Relaxed structures: Cmce P(010) on I4/mmm Ca4As2O(001)

4 cells of P(010) on 3 of Ca4As2O(001), with [001] along [010]; the film is strained by +3.4% and +1.0% in the plane and −0.8% along its normal. The learned potential PET-MAD placed the film on the substrate, for up to three pairs of terminations. DFT then relaxed up to 6 Å on each side of the interface, with the rest of the substrate held and the rest of the film rigid, and the same atoms of each slab alone.

The interface (As18Ca36O9P80), relaxed in r2SCAN+rVV10:
143
Lattice="4.5304 0 0 0 13.591 0 0 0 60.48" pbc="T T F"
Ca 0.002 0.004 7.132
Ca 0.002 4.535 7.132
Ca 0.002 9.065 7.132
As 2.263 2.263 7.538
As 2.263 6.793 7.538
As 2.263 11.324 7.538
Ca 2.263 0 9.65
O 4.53 -0.001 9.603
Ca 2.263 4.53 9.65
O 4.53 4.529 9.603
Ca 2.263 9.061 9.65
O 4.53 9.06 9.603
Ca 4.527 2.265 9.652
Ca 4.527 6.795 9.652
Ca 4.527 11.326 9.652
As 2.265 2.265 11.75
As 2.265 6.795 11.75
As 2.265 11.326 11.75
Ca 0 0 12.28
Ca 0 4.53 12.28
Ca 0 9.061 12.28
Ca 2.265 2.265 14.695
Ca 2.265 6.795 14.695
Ca 2.265 11.326 14.695
As 0 0 15.225
As 0 4.53 15.225
As 0 9.061 15.225
Ca 2.265 0 17.327
Ca 0 2.265 17.327
O 2.265 2.265 17.327
Ca 2.265 4.53 17.327
Ca 0 6.795 17.327
O 2.265 6.795 17.327
Ca 2.265 9.061 17.327
Ca 0 11.326 17.327
O 2.265 11.326 17.327
As 0 0 19.429
As 0 4.53 19.429
As 0 9.061 19.429
Ca 2.265 2.265 19.959
Ca 2.265 6.795 19.959
Ca 2.265 11.326 19.959
Ca 0 0 22.374
Ca 0 4.53 22.374
Ca 0 9.061 22.374
As 2.265 2.265 22.904
As 2.265 6.795 22.904
As 2.265 11.326 22.904
O 0.016 0 24.986
Ca 2.282 -0.001 25.008
Ca 0.009 2.262 24.988
Ca 2.264 4.528 25.005
O 4.529 4.53 25.011
Ca 4.524 6.796 24.983
Ca 2.262 9.063 25.007
O 4.527 9.061 25.009
Ca 0.007 11.329 24.989
As 2.291 2.264 27.062
As 2.234 6.795 27.058
As 2.286 11.326 27.063
Ca 4.509 4.538 27.622
Ca 4.498 9.051 27.629
Ca 0.096 0.001 27.664
P 1.563 1.724 30.148
P 3.011 6.84 30.141
P 1.561 11.954 30.149
P 3.046 0.043 30.205
P 3.023 3.449 30.16
P 1.538 5.136 30.18
P 1.536 8.54 30.185
P 3.021 10.227 30.157
P 3.87 0.043 32.311
P 0.79 1.754 32.317
P 3.824 3.427 32.297
P 0.727 5.149 32.3
P 3.779 6.837 32.32
P 0.722 8.529 32.301
P 3.818 10.251 32.299
P 0.787 11.922 32.315
P 3.062 1.741 35.543
P 3.062 5.139 35.543
P 3.062 8.537 35.543
P 3.062 11.934 35.543
P 1.605 0.042 35.552
P 1.605 3.44 35.552
P 1.605 6.837 35.552
P 1.605 10.235 35.552
P 0.795 0.047 37.646
P 3.871 1.744 37.637
P 0.795 3.445 37.646
P 3.871 5.141 37.637
P 0.795 6.843 37.646
P 3.871 8.539 37.637
P 0.795 10.241 37.646
P 3.871 11.937 37.637
P 3.062 0.042 40.829
P 1.605 1.741 40.838
P 3.062 3.44 40.829
P 1.605 5.138 40.838
P 3.062 6.838 40.829
P 1.605 8.536 40.838
P 3.062 10.235 40.829
P 1.605 11.934 40.838
P 3.871 0.045 42.923
P 0.795 1.746 42.932
P 3.871 3.442 42.923
P 0.795 5.144 42.932
P 3.871 6.84 42.923
P 0.795 8.542 42.932
P 3.871 10.238 42.923
P 0.795 11.94 42.932
P 1.605 0.042 46.123
P 3.062 1.741 46.114
P 1.605 3.44 46.123
P 3.062 5.139 46.114
P 1.605 6.837 46.123
P 3.062 8.537 46.114
P 1.605 10.235 46.123
P 3.062 11.934 46.114
P 0.795 0.047 48.218
P 3.871 1.744 48.209
P 0.795 3.445 48.218
P 3.871 5.141 48.209
P 0.795 6.843 48.218
P 3.871 8.539 48.209
P 0.795 10.241 48.218
P 3.871 11.937 48.209
P 3.025 0.05 51.389
P 1.575 1.749 51.398
P 3.025 3.448 51.389
P 1.575 5.147 51.398
P 3.025 6.846 51.389
P 1.575 8.545 51.398
P 3.025 10.244 51.389
P 1.575 11.942 51.398
P 3.841 0.053 53.464
P 0.754 1.752 53.471
P 3.841 3.45 53.464
P 0.754 5.15 53.471
P 3.841 6.848 53.464
P 0.754 8.547 53.471
P 3.841 10.246 53.464
P 0.754 11.945 53.471

The strained slab of Cmce P(010) alone (P80), relaxed in r2SCAN+rVV10:
80
Lattice="4.5304 0 0 0 13.591 0 0 0 38.4" pbc="T T F"
P 3.087 0.042 7.57
P 1.631 1.741 7.572
P 3.088 3.44 7.569
P 1.631 5.139 7.571
P 3.088 6.837 7.569
P 1.631 8.535 7.571
P 3.088 10.235 7.569
P 1.631 11.934 7.572
P 3.894 0.042 9.67
P 0.826 1.742 9.673
P 3.893 3.44 9.67
P 0.827 5.139 9.672
P 3.893 6.837 9.67
P 0.827 8.535 9.672
P 3.894 10.234 9.67
P 0.826 11.934 9.673
P 1.675 0.035 12.872
P 3.131 1.734 12.863
P 1.675 3.433 12.872
P 3.131 5.132 12.863
P 1.675 6.831 12.872
P 3.131 8.53 12.863
P 1.675 10.229 12.872
P 3.131 11.928 12.863
P 0.865 0.041 14.967
P 3.94 1.737 14.958
P 0.865 3.439 14.967
P 3.94 5.135 14.958
P 0.865 6.836 14.967
P 3.94 8.533 14.958
P 0.865 10.234 14.967
P 3.94 11.931 14.958
P 3.131 0.036 18.149
P 3.131 3.433 18.149
P 3.131 6.831 18.149
P 3.131 10.229 18.149
P 1.675 1.734 18.158
P 1.675 5.132 18.158
P 1.675 8.53 18.158
P 1.675 11.928 18.158
P 3.94 0.038 20.243
P 3.94 3.436 20.243
P 3.94 6.834 20.243
P 3.94 10.232 20.243
P 0.865 1.74 20.252
P 0.865 5.138 20.252
P 0.865 8.535 20.252
P 0.865 11.933 20.252
P 1.675 0.035 23.444
P 3.131 1.734 23.435
P 1.675 3.433 23.444
P 3.131 5.132 23.435
P 1.675 6.831 23.444
P 3.131 8.53 23.435
P 1.675 10.229 23.444
P 3.131 11.928 23.435
P 0.865 0.041 25.538
P 3.94 1.737 25.529
P 0.865 3.439 25.538
P 3.94 5.135 25.529
P 0.865 6.836 25.538
P 3.94 8.533 25.529
P 0.865 10.234 25.538
P 3.94 11.931 25.529
P 3.095 0.044 28.709
P 1.645 1.743 28.718
P 3.095 3.442 28.709
P 1.645 5.14 28.718
P 3.095 6.839 28.709
P 1.645 8.538 28.718
P 3.095 10.237 28.709
P 1.645 11.936 28.718
P 3.91 0.046 30.785
P 0.823 1.746 30.792
P 3.91 3.444 30.785
P 0.823 5.143 30.792
P 3.91 6.842 30.785
P 0.823 8.541 30.792
P 3.91 10.239 30.785
P 0.823 11.939 30.792
